Relaxed structures from a DFT study of an adlayer of PF3 on Rh(211)

They can include metastable forms and reference structures, such as a clean host or a free molecule. Learned potentials proposed many of the starting structures, and made any amorphous part.

A slab (F9P3Rh72), relaxed in rev-vdW-DF2 with the first 36 atoms held:
84
Lattice="10.4379 0 0 -2.0876 10.227 0 0 0 25" pbc="T T F"
Rh 9.394 0.852 6
Rh 7.307 2.557 6
Rh 5.219 4.261 6
Rh 3.131 5.966 6
Rh 1.044 7.67 6
Rh -1.044 9.375 6
Rh 3.479 0 6.778
Rh 1.392 1.704 6.778
Rh -0.696 3.409 6.778
Rh 7.654 5.114 6.778
Rh 5.567 6.818 6.778
Rh 3.479 8.523 6.778
Rh 5.915 0.852 7.556
Rh 3.827 2.557 7.556
Rh 1.74 4.261 7.556
Rh -0.348 5.966 7.556
Rh 8.002 7.67 7.556
Rh 5.915 9.375 7.556
Rh 0 0 8.334
Rh 8.35 1.704 8.334
Rh 6.263 3.409 8.334
Rh 4.175 5.114 8.334
Rh 2.088 6.818 8.334
Rh 0 8.523 8.334
Rh 2.436 0.852 9.112
Rh 0.348 2.557 9.112
Rh 8.698 4.261 9.112
Rh 6.611 5.966 9.112
Rh 4.523 7.67 9.112
Rh 2.436 9.375 9.112
Rh 6.959 0 9.89
Rh 4.871 1.704 9.89
Rh 2.783 3.409 9.89
Rh 0.696 5.114 9.89
Rh -1.392 6.818 9.89
Rh 6.959 8.523 9.89
Rh 9.381 0.838 10.659
Rh 7.295 2.541 10.659
Rh 5.207 4.247 10.658
Rh 3.12 5.951 10.658
Rh 1.029 7.654 10.66
Rh -1.056 9.357 10.66
Rh 1.377 1.685 11.402
Rh 9.728 3.392 11.405
Rh 7.641 5.096 11.403
Rh 5.553 6.801 11.405
Rh 3.464 8.505 11.402
Rh 1.377 10.209 11.405
Rh 5.917 0.851 12.199
Rh 3.823 2.563 12.193
Rh 1.75 4.257 12.193
Rh -0.348 5.966 12.206
Rh 8.003 7.67 12.205
Rh 5.909 9.383 12.194
Rh -0.001 0.001 13.028
Rh 8.355 1.709 13.037
Rh 6.263 3.409 13.027
Rh 4.179 5.118 13.037
Rh 2.089 6.817 13.028
Rh 0.003 8.527 13.037
Rh 2.415 0.843 13.699
Rh 0.345 2.534 13.699
Rh 8.677 4.252 13.701
Rh 6.607 5.942 13.701
Rh 4.502 7.663 13.699
Rh 2.43 9.352 13.7
Rh 2.749 3.361 14.428
Rh 9.012 6.775 14.43
Rh 4.833 10.184 14.428
Rh 4.85 1.674 14.475
Rh 0.669 5.082 14.479
Rh 6.933 8.487 14.479
P 4.931 1.935 16.606
P 0.914 5.069 16.616
P 6.885 8.704 16.618
F 5.596 3.249 17.168
F 2.325 5.407 17.236
F 7.134 10.128 17.247
F 0.61 3.757 17.434
F 5.587 8.317 17.426
F 5.726 0.893 17.49
F 3.606 1.966 17.466
F 0.058 6.071 17.487
F 7.926 7.9 17.493

A slab (F9P3Rh72), relaxed in rev-vdW-DF2 with the first 36 atoms held:
84
Lattice="10.4379 0 0 -2.0876 10.227 0 0 0 25" pbc="T T F"
Rh 9.394 0.852 6
Rh 7.307 2.557 6
Rh 5.219 4.261 6
Rh 3.131 5.966 6
Rh 1.044 7.67 6
Rh -1.044 9.375 6
Rh 3.479 0 6.778
Rh 1.392 1.704 6.778
Rh -0.696 3.409 6.778
Rh 7.654 5.114 6.778
Rh 5.567 6.818 6.778
Rh 3.479 8.523 6.778
Rh 5.915 0.852 7.556
Rh 3.827 2.557 7.556
Rh 1.74 4.261 7.556
Rh -0.348 5.966 7.556
Rh 8.002 7.67 7.556
Rh 5.915 9.375 7.556
Rh 0 0 8.334
Rh 8.35 1.704 8.334
Rh 6.263 3.409 8.334
Rh 4.175 5.114 8.334
Rh 2.088 6.818 8.334
Rh 0 8.523 8.334
Rh 2.436 0.852 9.112
Rh 0.348 2.557 9.112
Rh 8.698 4.261 9.112
Rh 6.611 5.966 9.112
Rh 4.523 7.67 9.112
Rh 2.436 9.375 9.112
Rh 6.959 0 9.89
Rh 4.871 1.704 9.89
Rh 2.783 3.409 9.89
Rh 0.696 5.114 9.89
Rh -1.392 6.818 9.89
Rh 6.959 8.523 9.89
Rh 9.381 0.837 10.659
Rh 7.295 2.54 10.659
Rh 5.206 4.246 10.659
Rh 3.119 5.949 10.659
Rh 1.031 7.655 10.659
Rh -1.056 9.358 10.659
Rh 1.377 1.687 11.402
Rh 9.728 3.392 11.405
Rh 7.64 5.096 11.402
Rh 5.553 6.801 11.405
Rh 3.464 8.505 11.402
Rh 1.377 10.21 11.405
Rh 5.918 0.851 12.2
Rh 3.822 2.563 12.197
Rh 1.743 4.26 12.2
Rh -0.353 5.972 12.197
Rh 8.006 7.669 12.2
Rh 5.91 9.381 12.197
Rh 0 0 13.028
Rh 8.355 1.709 13.037
Rh 6.263 3.409 13.028
Rh 4.179 5.118 13.037
Rh 2.088 6.818 13.028
Rh 0.004 8.527 13.037
Rh 2.415 0.844 13.699
Rh 0.344 2.533 13.701
Rh 8.678 4.253 13.699
Rh 6.607 5.942 13.701
Rh 4.502 7.662 13.699
Rh 2.432 9.351 13.701
Rh 2.75 3.364 14.428
Rh 9.012 6.773 14.428
Rh 4.837 10.182 14.428
Rh 4.849 1.67 14.478
Rh 0.673 5.079 14.478
Rh 6.936 8.487 14.478
P 4.899 1.86 16.618
P 0.715 5.26 16.619
P 6.978 8.661 16.62
F 5.243 3.264 17.246
F 1.006 6.671 17.257
F 7.295 10.066 17.261
F 5.937 0.997 17.446
F 1.782 4.431 17.444
F 8.028 7.81 17.444
F 3.619 1.528 17.477
F -0.554 4.876 17.473
F 5.702 8.3 17.471

A slab (F12P4Rh72), relaxed in rev-vdW-DF2 with the first 36 atoms held:
88
Lattice="10.4379 0 0 -2.0876 10.227 0 0 0 25" pbc="T T F"
Rh 9.394 0.852 6
Rh 7.307 2.557 6
Rh 5.219 4.261 6
Rh 3.131 5.966 6
Rh 1.044 7.67 6
Rh -1.044 9.375 6
Rh 3.479 0 6.778
Rh 1.392 1.704 6.778
Rh -0.696 3.409 6.778
Rh 7.654 5.114 6.778
Rh 5.567 6.818 6.778
Rh 3.479 8.523 6.778
Rh 5.915 0.852 7.556
Rh 3.827 2.557 7.556
Rh 1.74 4.261 7.556
Rh -0.348 5.966 7.556
Rh 8.002 7.67 7.556
Rh 5.915 9.375 7.556
Rh 0 0 8.334
Rh 8.35 1.704 8.334
Rh 6.263 3.409 8.334
Rh 4.175 5.114 8.334
Rh 2.088 6.818 8.334
Rh 0 8.523 8.334
Rh 2.436 0.852 9.112
Rh 0.348 2.557 9.112
Rh 8.698 4.261 9.112
Rh 6.611 5.966 9.112
Rh 4.523 7.67 9.112
Rh 2.436 9.375 9.112
Rh 6.959 0 9.89
Rh 4.871 1.704 9.89
Rh 2.783 3.409 9.89
Rh 0.696 5.114 9.89
Rh -1.392 6.818 9.89
Rh 6.959 8.523 9.89
Rh -1.048 9.374 10.64
Rh 9.383 0.84 10.658
Rh 7.293 2.545 10.659
Rh 5.208 4.248 10.657
Rh 3.121 5.944 10.67
Rh 1.033 7.654 10.65
Rh 1.377 1.694 11.404
Rh 9.73 3.395 11.406
Rh 7.629 5.1 11.426
Rh 5.56 6.795 11.418
Rh 3.469 8.502 11.401
Rh 1.373 10.207 11.403
Rh 5.913 0.852 12.197
Rh 3.833 2.556 12.198
Rh 1.737 4.261 12.232
Rh -0.348 5.967 12.179
Rh 7.992 7.67 12.186
Rh 5.91 9.375 12.182
Rh 8.355 1.714 13.033
Rh 6.26 3.393 13.009
Rh 4.16 5.102 13.017
Rh 2.097 6.828 13.024
Rh -0.008 8.517 13.022
Rh 8.345 10.218 13.033
Rh 2.42 0.816 13.685
Rh 0.315 2.539 13.698
Rh 8.703 4.253 13.704
Rh 4.51 7.666 13.696
Rh 2.42 9.359 13.694
Rh 6.579 5.926 13.883
Rh 4.837 1.65 14.421
Rh 9.027 6.801 14.416
Rh 6.941 8.51 14.416
Rh 2.714 3.308 14.525
Rh 0.706 5.138 14.492
Rh 4.849 10.206 14.479
P 6.175 5.522 15.953
P 0.687 6.162 16.406
F 6.39 4.07 16.528
F 4.736 5.787 16.532
F 0.817 7.734 16.53
P 7.108 0.087 16.618
P 2.591 2.691 16.592
F 2.767 1.163 16.966
F 6.99 6.305 17.055
F 8.389 0.761 17.242
F 6.022 0.885 17.446
F 1.239 2.92 17.375
F 1.896 5.816 17.366
F -0.472 5.936 17.456
F 5.011 8.992 17.48
F 3.578 3.29 17.661

A slab (F12P4Rh72), relaxed in rev-vdW-DF2 with the first 36 atoms held:
88
Lattice="10.4379 0 0 -2.0876 10.227 0 0 0 25" pbc="T T F"
Rh 9.394 0.852 6
Rh 7.307 2.557 6
Rh 5.219 4.261 6
Rh 3.131 5.966 6
Rh 1.044 7.67 6
Rh -1.044 9.375 6
Rh 3.479 0 6.778
Rh 1.392 1.704 6.778
Rh -0.696 3.409 6.778
Rh 7.654 5.114 6.778
Rh 5.567 6.818 6.778
Rh 3.479 8.523 6.778
Rh 5.915 0.852 7.556
Rh 3.827 2.557 7.556
Rh 1.74 4.261 7.556
Rh -0.348 5.966 7.556
Rh 8.002 7.67 7.556
Rh 5.915 9.375 7.556
Rh 0 0 8.334
Rh 8.35 1.704 8.334
Rh 6.263 3.409 8.334
Rh 4.175 5.114 8.334
Rh 2.088 6.818 8.334
Rh 0 8.523 8.334
Rh 2.436 0.852 9.112
Rh 0.348 2.557 9.112
Rh 8.698 4.261 9.112
Rh 6.611 5.966 9.112
Rh 4.523 7.67 9.112
Rh 2.436 9.375 9.112
Rh 6.959 0 9.89
Rh 4.871 1.704 9.89
Rh 2.783 3.409 9.89
Rh 0.696 5.114 9.89
Rh -1.392 6.818 9.89
Rh 6.959 8.523 9.89
Rh -1.05 9.369 10.648
Rh 9.384 0.837 10.656
Rh 7.29 2.546 10.661
Rh 5.209 4.248 10.661
Rh 3.124 5.95 10.661
Rh 1.033 7.655 10.652
Rh 1.378 1.688 11.403
Rh 9.723 3.395 11.402
Rh 7.63 5.105 11.428
Rh 5.563 6.796 11.421
Rh 3.471 8.501 11.406
Rh 1.375 10.206 11.403
Rh 5.909 0.857 12.198
Rh 3.83 2.553 12.201
Rh 1.741 4.265 12.196
Rh -0.341 5.957 12.183
Rh 7.995 7.659 12.209
Rh 5.922 9.37 12.193
Rh -0.001 0.003 13.037
Rh 8.354 1.705 13.024
Rh 6.267 3.397 13.02
Rh 4.156 5.107 13.015
Rh 2.095 6.823 13.032
Rh -0.002 8.521 13.017
Rh 2.427 0.818 13.695
Rh 0.317 2.551 13.694
Rh 8.704 4.244 13.701
Rh 4.515 7.665 13.699
Rh 2.414 9.364 13.696
Rh 6.576 5.93 13.887
Rh 4.83 1.655 14.428
Rh 0.66 5.073 14.427
Rh 6.94 8.523 14.428
Rh 2.726 3.338 14.493
Rh -1.35 6.857 14.482
Rh 4.842 10.204 14.478
P 6.159 5.473 15.943
P -0.58 7.303 16.446
F 6.482 4.041 16.519
F 4.68 5.601 16.486
P 7.051 0.109 16.62
P 2.499 3.15 16.624
F 0.912 7.79 16.625
F 6.846 6.314 17.09
F 7.935 1.253 17.245
F 1.506 2.061 17.184
F -1.272 8.477 17.245
F 5.743 0.34 17.474
F 3.749 2.788 17.518
F 1.983 4.378 17.472
F 5.54 9.124 17.455
F -0.6 6.218 17.59

A slab (F12P4Rh72), relaxed in rev-vdW-DF2 with the first 36 atoms held:
88
Lattice="10.4379 0 0 -2.0876 10.227 0 0 0 25" pbc="T T F"
Rh 9.394 0.852 6
Rh 7.307 2.557 6
Rh 5.219 4.261 6
Rh 3.131 5.966 6
Rh 1.044 7.67 6
Rh -1.044 9.375 6
Rh 3.479 0 6.778
Rh 1.392 1.704 6.778
Rh -0.696 3.409 6.778
Rh 7.654 5.114 6.778
Rh 5.567 6.818 6.778
Rh 3.479 8.523 6.778
Rh 5.915 0.852 7.556
Rh 3.827 2.557 7.556
Rh 1.74 4.261 7.556
Rh -0.348 5.966 7.556
Rh 8.002 7.67 7.556
Rh 5.915 9.375 7.556
Rh 0 0 8.334
Rh 8.35 1.704 8.334
Rh 6.263 3.409 8.334
Rh 4.175 5.114 8.334
Rh 2.088 6.818 8.334
Rh 0 8.523 8.334
Rh 2.436 0.852 9.112
Rh 0.348 2.557 9.112
Rh 8.698 4.261 9.112
Rh 6.611 5.966 9.112
Rh 4.523 7.67 9.112
Rh 2.436 9.375 9.112
Rh 6.959 0 9.89
Rh 4.871 1.704 9.89
Rh 2.783 3.409 9.89
Rh 0.696 5.114 9.89
Rh -1.392 6.818 9.89
Rh 6.959 8.523 9.89
Rh -1.048 9.374 10.64
Rh 9.383 0.84 10.659
Rh 7.293 2.545 10.66
Rh 5.208 4.248 10.657
Rh 3.121 5.945 10.669
Rh 1.033 7.654 10.65
Rh 1.377 1.694 11.404
Rh 9.73 3.395 11.406
Rh 7.629 5.101 11.425
Rh 5.56 6.795 11.418
Rh 3.469 8.502 11.401
Rh 1.373 10.207 11.403
Rh 5.913 0.853 12.197
Rh 3.833 2.556 12.198
Rh 1.737 4.261 12.232
Rh -0.348 5.967 12.179
Rh 7.992 7.67 12.186
Rh 5.91 9.375 12.182
Rh 8.355 1.714 13.034
Rh 6.26 3.393 13.009
Rh 4.16 5.102 13.017
Rh 2.097 6.828 13.024
Rh -0.008 8.517 13.022
Rh 8.345 10.219 13.033
Rh 2.42 0.816 13.685
Rh 0.315 2.539 13.698
Rh 8.703 4.254 13.704
Rh 4.511 7.666 13.695
Rh 2.42 9.359 13.693
Rh 6.579 5.926 13.883
Rh 4.837 1.651 14.421
Rh 9.027 6.802 14.416
Rh 6.941 8.51 14.416
Rh 2.714 3.308 14.525
Rh 0.705 5.139 14.492
Rh 4.848 10.204 14.479
P 6.172 5.522 15.952
P 0.686 6.164 16.405
F 6.395 4.073 16.53
F 4.73 5.779 16.527
F 0.823 7.735 16.527
P 7.077 0.061 16.622
P 2.59 2.69 16.592
F 2.766 1.162 16.965
F 6.979 6.312 17.055
F 8.381 0.655 17.279
F 6.022 0.911 17.438
F 1.237 2.918 17.374
F 1.892 5.814 17.369
F -0.476 5.945 17.452
F 4.888 8.96 17.469
F 3.576 3.289 17.662

A slab (F12P4Rh72), relaxed in rev-vdW-DF2 with the first 36 atoms held:
88
Lattice="10.4379 0 0 -2.0876 10.227 0 0 0 25" pbc="T T F"
Rh 9.394 0.852 6
Rh 7.307 2.557 6
Rh 5.219 4.261 6
Rh 3.131 5.966 6
Rh 1.044 7.67 6
Rh -1.044 9.375 6
Rh 3.479 0 6.778
Rh 1.392 1.704 6.778
Rh -0.696 3.409 6.778
Rh 7.654 5.114 6.778
Rh 5.567 6.818 6.778
Rh 3.479 8.523 6.778
Rh 5.915 0.852 7.556
Rh 3.827 2.557 7.556
Rh 1.74 4.261 7.556
Rh -0.348 5.966 7.556
Rh 8.002 7.67 7.556
Rh 5.915 9.375 7.556
Rh 0 0 8.334
Rh 8.35 1.704 8.334
Rh 6.263 3.409 8.334
Rh 4.175 5.114 8.334
Rh 2.088 6.818 8.334
Rh 0 8.523 8.334
Rh 2.436 0.852 9.112
Rh 0.348 2.557 9.112
Rh 8.698 4.261 9.112
Rh 6.611 5.966 9.112
Rh 4.523 7.67 9.112
Rh 2.436 9.375 9.112
Rh 6.959 0 9.89
Rh 4.871 1.704 9.89
Rh 2.783 3.409 9.89
Rh 0.696 5.114 9.89
Rh -1.392 6.818 9.89
Rh 6.959 8.523 9.89
Rh -1.05 9.37 10.648
Rh 9.384 0.837 10.656
Rh 7.29 2.546 10.661
Rh 5.209 4.248 10.661
Rh 3.124 5.95 10.661
Rh 1.033 7.655 10.652
Rh 1.378 1.688 11.403
Rh 9.723 3.395 11.402
Rh 7.63 5.105 11.428
Rh 5.563 6.796 11.422
Rh 3.471 8.501 11.406
Rh 1.376 10.206 11.403
Rh 5.909 0.856 12.198
Rh 3.83 2.554 12.202
Rh 1.741 4.266 12.196
Rh -0.341 5.957 12.183
Rh 7.995 7.659 12.209
Rh 5.923 9.37 12.192
Rh -0.001 0.003 13.037
Rh 8.355 1.705 13.023
Rh 6.266 3.398 13.02
Rh 4.156 5.107 13.015
Rh 2.096 6.823 13.032
Rh -0.002 8.521 13.017
Rh 2.428 0.818 13.695
Rh 0.317 2.551 13.694
Rh 8.704 4.244 13.701
Rh 4.515 7.666 13.699
Rh 2.415 9.364 13.696
Rh 6.576 5.931 13.887
Rh 4.83 1.656 14.428
Rh 0.66 5.073 14.427
Rh 6.94 8.523 14.428
Rh 2.726 3.339 14.493
Rh -1.351 6.857 14.483
Rh 4.845 10.209 14.477
P 6.161 5.473 15.944
P -0.583 7.309 16.447
F 6.489 4.041 16.52
F 4.683 5.595 16.487
P 7.116 0.136 16.613
P 2.491 3.16 16.624
F 0.908 7.797 16.626
F 6.847 6.315 17.091
F 8.112 1.209 17.194
F 1.493 2.076 17.185
F -1.277 8.485 17.242
F 5.853 0.504 17.488
F 3.737 2.798 17.523
F 1.976 4.393 17.466
F 5.512 9.121 17.463
F -0.604 6.226 17.593

A slab (F15P5Rh72), relaxed in rev-vdW-DF2 with the first 36 atoms held:
92
Lattice="10.4379 0 0 -2.0876 10.227 0 0 0 25" pbc="T T F"
Rh 9.394 0.852 6
Rh 7.307 2.557 6
Rh 5.219 4.261 6
Rh 3.131 5.966 6
Rh 1.044 7.67 6
Rh -1.044 9.375 6
Rh 3.479 0 6.778
Rh 1.392 1.704 6.778
Rh -0.696 3.409 6.778
Rh 7.654 5.114 6.778
Rh 5.567 6.818 6.778
Rh 3.479 8.523 6.778
Rh 5.915 0.852 7.556
Rh 3.827 2.557 7.556
Rh 1.74 4.261 7.556
Rh -0.348 5.966 7.556
Rh 8.002 7.67 7.556
Rh 5.915 9.375 7.556
Rh 0 0 8.334
Rh 8.35 1.704 8.334
Rh 6.263 3.409 8.334
Rh 4.175 5.114 8.334
Rh 2.088 6.818 8.334
Rh 0 8.523 8.334
Rh 2.436 0.852 9.112
Rh 0.348 2.557 9.112
Rh 8.698 4.261 9.112
Rh 6.611 5.966 9.112
Rh 4.523 7.67 9.112
Rh 2.436 9.375 9.112
Rh 6.959 0 9.89
Rh 4.871 1.704 9.89
Rh 2.783 3.409 9.89
Rh 0.696 5.114 9.89
Rh -1.392 6.818 9.89
Rh 6.959 8.523 9.89
Rh 1.035 7.655 10.643
Rh -1.05 9.372 10.638
Rh 9.377 0.836 10.664
Rh 7.292 2.544 10.655
Rh 5.207 4.249 10.657
Rh 3.124 5.943 10.667
Rh 1.376 1.694 11.404
Rh 9.728 3.397 11.406
Rh 7.631 5.103 11.424
Rh 5.564 6.8 11.427
Rh 3.478 8.501 11.405
Rh 1.373 10.206 11.404
Rh 5.913 0.859 12.195
Rh 3.83 2.56 12.201
Rh 1.737 4.26 12.22
Rh -0.351 5.974 12.185
Rh 7.993 7.668 12.195
Rh 5.907 9.377 12.22
Rh 8.352 1.717 13.033
Rh 6.264 3.389 13
Rh 4.165 5.107 13.028
Rh 2.09 6.824 13.005
Rh -0.001 8.521 13.015
Rh 8.347 10.223 13.014
Rh 2.416 0.822 13.682
Rh 0.318 2.546 13.695
Rh 8.707 4.258 13.706
Rh 4.507 7.652 13.699
Rh 2.42 9.356 13.684
Rh 6.588 5.919 13.883
Rh 4.821 1.656 14.418
Rh -1.387 6.799 14.418
Rh 2.71 3.313 14.527
Rh 0.724 5.152 14.496
Rh 6.997 8.566 14.508
Rh 4.81 10.169 14.518
P 6.23 5.426 15.944
P 0.936 6.263 16.35
F 1.293 7.801 16.346
F 6.187 3.916 16.402
P 7.832 9.31 16.351
F 9.924 0.639 16.608
P 2.446 2.761 16.599
F 4.908 5.908 16.645
P 4.277 10.155 16.609
F -1.1 9.04 16.727
F 2.376 1.232 16.975
F 7.253 5.926 17.036
F 4.932 0.395 17.102
F 2.123 5.824 17.297
F 1.139 3.194 17.373
F -0.198 6.278 17.448
F 4.295 8.779 17.377
F 7.208 0.786 17.624
F 3.505 3.212 17.673
F 7.195 8.858 17.721

A slab (F15P5Rh72), relaxed in rev-vdW-DF2 with the first 36 atoms held:
92
Lattice="10.4379 0 0 -2.0876 10.227 0 0 0 25" pbc="T T F"
Rh 9.394 0.852 6
Rh 7.307 2.557 6
Rh 5.219 4.261 6
Rh 3.131 5.966 6
Rh 1.044 7.67 6
Rh -1.044 9.375 6
Rh 3.479 0 6.778
Rh 1.392 1.704 6.778
Rh -0.696 3.409 6.778
Rh 7.654 5.114 6.778
Rh 5.567 6.818 6.778
Rh 3.479 8.523 6.778
Rh 5.915 0.852 7.556
Rh 3.827 2.557 7.556
Rh 1.74 4.261 7.556
Rh -0.348 5.966 7.556
Rh 8.002 7.67 7.556
Rh 5.915 9.375 7.556
Rh 0 0 8.334
Rh 8.35 1.704 8.334
Rh 6.263 3.409 8.334
Rh 4.175 5.114 8.334
Rh 2.088 6.818 8.334
Rh 0 8.523 8.334
Rh 2.436 0.852 9.112
Rh 0.348 2.557 9.112
Rh 8.698 4.261 9.112
Rh 6.611 5.966 9.112
Rh 4.523 7.67 9.112
Rh 2.436 9.375 9.112
Rh 6.959 0 9.89
Rh 4.871 1.704 9.89
Rh 2.783 3.409 9.89
Rh 0.696 5.114 9.89
Rh -1.392 6.818 9.89
Rh 6.959 8.523 9.89
Rh 1.035 7.654 10.645
Rh -1.05 9.372 10.637
Rh 9.376 0.837 10.66
Rh 7.293 2.546 10.656
Rh 5.206 4.249 10.657
Rh 3.122 5.943 10.672
Rh 1.374 1.695 11.404
Rh 9.73 3.398 11.407
Rh 7.632 5.101 11.426
Rh 5.562 6.8 11.423
Rh 3.479 8.502 11.404
Rh 1.374 10.205 11.403
Rh 5.917 0.861 12.197
Rh 3.831 2.557 12.194
Rh 1.74 4.259 12.238
Rh -0.35 5.973 12.184
Rh 7.997 7.667 12.19
Rh 5.911 9.375 12.217
Rh 10.432 0.001 13.003
Rh 8.348 1.714 13.032
Rh 6.264 3.391 13.002
Rh 4.166 5.111 13.027
Rh 2.085 6.824 13.02
Rh 0 8.519 13.013
Rh 2.416 0.828 13.681
Rh 0.321 2.538 13.699
Rh 8.703 4.257 13.706
Rh 4.509 7.652 13.697
Rh 2.414 9.355 13.681
Rh 6.588 5.931 13.872
Rh 4.829 1.651 14.419
Rh 9.041 6.803 14.419
Rh 2.728 3.322 14.524
Rh 0.701 5.125 14.496
Rh 7.014 8.582 14.517
Rh 4.799 10.151 14.519
P 6.198 5.492 15.94
P 7.96 9.439 16.265
F -0.95 9.838 16.264
F 6.128 3.989 16.411
P 0.629 5.947 16.5
P 2.732 2.774 16.616
F 4.872 6.011 16.611
P 4.211 9.967 16.591
F 9.497 0.594 16.804
F 0.414 7.487 16.788
F 2.83 9.286 16.937
F 7.207 5.987 17.043
F 3.18 1.325 17.066
F 1.355 2.796 17.388
F 1.944 5.804 17.363
F 6.169 1.023 17.498
F -0.392 5.371 17.55
F 7.957 8.655 17.63
F 5.095 9.105 17.577
F 3.591 3.579 17.657

A slab (F15P5Rh72), relaxed in rev-vdW-DF2 with the first 36 atoms held:
92
Lattice="10.4379 0 0 -2.0876 10.227 0 0 0 25" pbc="T T F"
Rh 9.394 0.852 6
Rh 7.307 2.557 6
Rh 5.219 4.261 6
Rh 3.131 5.966 6
Rh 1.044 7.67 6
Rh -1.044 9.375 6
Rh 3.479 0 6.778
Rh 1.392 1.704 6.778
Rh -0.696 3.409 6.778
Rh 7.654 5.114 6.778
Rh 5.567 6.818 6.778
Rh 3.479 8.523 6.778
Rh 5.915 0.852 7.556
Rh 3.827 2.557 7.556
Rh 1.74 4.261 7.556
Rh -0.348 5.966 7.556
Rh 8.002 7.67 7.556
Rh 5.915 9.375 7.556
Rh 0 0 8.334
Rh 8.35 1.704 8.334
Rh 6.263 3.409 8.334
Rh 4.175 5.114 8.334
Rh 2.088 6.818 8.334
Rh 0 8.523 8.334
Rh 2.436 0.852 9.112
Rh 0.348 2.557 9.112
Rh 8.698 4.261 9.112
Rh 6.611 5.966 9.112
Rh 4.523 7.67 9.112
Rh 2.436 9.375 9.112
Rh 6.959 0 9.89
Rh 4.871 1.704 9.89
Rh 2.783 3.409 9.89
Rh 0.696 5.114 9.89
Rh -1.392 6.818 9.89
Rh 6.959 8.523 9.89
Rh 9.382 0.84 10.644
Rh -1.053 9.365 10.646
Rh 7.291 2.549 10.661
Rh 5.21 4.247 10.659
Rh 3.126 5.947 10.654
Rh 1.028 7.649 10.657
Rh 1.375 1.685 11.401
Rh 9.722 3.403 11.406
Rh 7.64 5.11 11.425
Rh 5.569 6.794 11.43
Rh 3.471 8.503 11.4
Rh 1.376 10.206 11.402
Rh 5.911 0.863 12.189
Rh 3.825 2.555 12.197
Rh 1.752 4.26 12.198
Rh -0.339 5.964 12.221
Rh 7.993 7.672 12.23
Rh 5.912 9.387 12.187
Rh -0.002 0.01 13.017
Rh 8.351 1.702 13.019
Rh 6.265 3.396 13.022
Rh 4.157 5.116 13.012
Rh 2.097 6.815 13.013
Rh 0.002 8.52 13.009
Rh 2.415 0.833 13.69
Rh 0.337 2.53 13.68
Rh 8.682 4.246 13.696
Rh 4.505 7.668 13.699
Rh 2.428 9.353 13.689
Rh 6.589 5.934 13.865
Rh 2.754 3.35 14.423
Rh 4.815 10.175 14.43
Rh 4.823 1.652 14.495
Rh 0.64 5.015 14.532
Rh -1.338 6.874 14.526
Rh 6.951 8.57 14.492
P 6.288 5.414 15.932
P -0.318 7.884 16.148
F 1.255 7.816 16.302
F -0.465 9.441 16.375
P 6.508 9.596 16.392
F 6.965 4.109 16.499
F 4.82 5.147 16.451
F 8.835 0.912 16.649
P 4.728 1.5 16.646
P 0.642 4.319 16.582
F 0.882 2.797 16.936
F 6.726 6.385 17.093
F 5.179 9.367 17.235
F 4.255 0.15 17.299
F 3.759 2.471 17.434
F -0.678 4.498 17.423
F 6.011 1.737 17.523
F 7.48 9.1 17.543
F 1.655 4.956 17.604
F -0.676 7.414 17.608

A slab (F18P6Rh72), relaxed in rev-vdW-DF2 with the first 36 atoms held:
96
Lattice="10.4379 0 0 -2.0876 10.227 0 0 0 25" pbc="T T F"
Rh 9.394 0.852 6
Rh 7.307 2.557 6
Rh 5.219 4.261 6
Rh 3.131 5.966 6
Rh 1.044 7.67 6
Rh -1.044 9.375 6
Rh 3.479 0 6.778
Rh 1.392 1.704 6.778
Rh -0.696 3.409 6.778
Rh 7.654 5.114 6.778
Rh 5.567 6.818 6.778
Rh 3.479 8.523 6.778
Rh 5.915 0.852 7.556
Rh 3.827 2.557 7.556
Rh 1.74 4.261 7.556
Rh -0.348 5.966 7.556
Rh 8.002 7.67 7.556
Rh 5.915 9.375 7.556
Rh 0 0 8.334
Rh 8.35 1.704 8.334
Rh 6.263 3.409 8.334
Rh 4.175 5.114 8.334
Rh 2.088 6.818 8.334
Rh 0 8.523 8.334
Rh 2.436 0.852 9.112
Rh 0.348 2.557 9.112
Rh 8.698 4.261 9.112
Rh 6.611 5.966 9.112
Rh 4.523 7.67 9.112
Rh 2.436 9.375 9.112
Rh 6.959 0 9.89
Rh 4.871 1.704 9.89
Rh 2.783 3.409 9.89
Rh 0.696 5.114 9.89
Rh -1.392 6.818 9.89
Rh 6.959 8.523 9.89
Rh 7.293 2.535 10.645
Rh 5.2 4.244 10.646
Rh 9.381 0.83 10.656
Rh 3.112 5.949 10.656
Rh 1.031 7.652 10.654
Rh -1.059 9.358 10.654
Rh 1.378 1.684 11.407
Rh 9.732 3.393 11.399
Rh 7.643 5.099 11.396
Rh 5.553 6.805 11.399
Rh 3.462 8.505 11.408
Rh 1.382 10.216 11.395
Rh 5.922 0.857 12.216
Rh 3.831 2.565 12.216
Rh 1.748 4.265 12.208
Rh -0.345 5.978 12.204
Rh 8.014 7.675 12.204
Rh 5.917 9.383 12.208
Rh 8.359 1.721 12.997
Rh 6.259 3.405 12.985
Rh 4.189 5.126 12.997
Rh 0.015 8.541 12.991
Rh 2.085 6.824 13.107
Rh -2.082 10.225 13.105
Rh 2.46 0.848 13.69
Rh 0.331 2.559 13.688
Rh 8.679 4.245 13.683
Rh 6.599 5.944 13.683
Rh 4.529 7.654 13.688
Rh 2.426 9.399 13.69
Rh 4.912 1.755 14.526
Rh 2.726 3.346 14.548
Rh 0.66 5.08 14.461
Rh 8.988 6.748 14.54
Rh 6.933 8.482 14.462
Rh 4.82 10.16 14.548
P 1.839 6.556 15.634
P 8.139 9.932 15.637
F 9.901 1.228 15.992
P 5.904 2.975 16.022
F 3.395 6.542 15.995
F 1.52 8.084 15.973
F -0.739 9.927 15.976
F 7.474 3.021 16.191
F 5.63 4.523 16.188
P 2.383 3.028 16.667
P 8.7 6.399 16.661
P 4.573 9.765 16.667
F 1.421 6.069 17.11
F 7.744 9.431 17.115
F 2.749 1.641 17.311
F 0.937 3.165 17.267
F 9.09 5.005 17.274
F 7.255 6.501 17.274
F 4.997 8.376 17.267
F 3.14 9.843 17.311
F 5.572 2.571 17.513
F 7.417 0.465 17.687
F 3.139 3.956 17.686
F -0.987 7.32 17.686
